Relaxed surfaces of Pt7In (Fm-3m)

Miller indices refer to the conventional cell with roughly a = 8.0 Å. A slab's termination, or an adsorbate's site, needn't be the most stable one. Unless it was free, the lattice is the bulk crystal's, which may come from another functional.

A (331) slab (6 In and 42 Pt atoms), relaxed in r2SCAN with the first 16 atoms held:
48
Lattice="5.6239 0 0 2.8119 12.2569 0 0 0 24.3754" pbc="T T F"
In 2.812 0.645 10.819
Pt 5.624 0.645 10.819
Pt 4.218 6.774 10.819
Pt 7.03 6.774 10.819
Pt 1.406 2.903 11.732
Pt 4.218 2.903 11.732
Pt 2.812 9.031 11.732
Pt 5.624 9.031 11.732
Pt 2.812 5.161 12.644
In 5.624 5.161 12.644
Pt 4.218 11.289 12.644
Pt 7.03 11.289 12.644
Pt 2.812 1.29 13.556
Pt 5.624 1.29 13.556
Pt 4.218 7.419 13.556
Pt 7.03 7.419 13.556
In 5.622 3.898 6.981
Pt 2.811 3.932 7.327
In 2.809 8.051 7.256
Pt 4.256 10.232 7.394
Pt 6.987 10.233 7.396
Pt 5.623 0.085 8.136
Pt 2.809 0.157 8.136
Pt 4.247 6.065 8.179
Pt 6.998 6.064 8.178
Pt 1.372 2.29 8.929
Pt 4.249 2.289 8.928
Pt 5.623 8.326 8.935
Pt 5.624 4.482 9.939
Pt 2.812 4.501 9.981
Pt 4.208 10.577 9.985
Pt 7.039 10.577 9.985
Pt 1.42 3.55 14.396
Pt 4.203 3.551 14.397
In 2.812 9.663 14.435
Pt 5.624 9.67 14.354
Pt 5.623 5.836 15.439
Pt 4.234 12.027 15.449
Pt 7.013 12.027 15.449
Pt 2.813 5.843 15.46
Pt 5.623 1.902 16.263
Pt 4.218 7.99 16.31
Pt 7.028 7.99 16.31
In 2.812 1.716 16.829
Pt 5.624 10.19 16.935
Pt 1.419 4.059 16.976
Pt 4.204 4.059 16.977
Pt 2.812 10.208 16.971
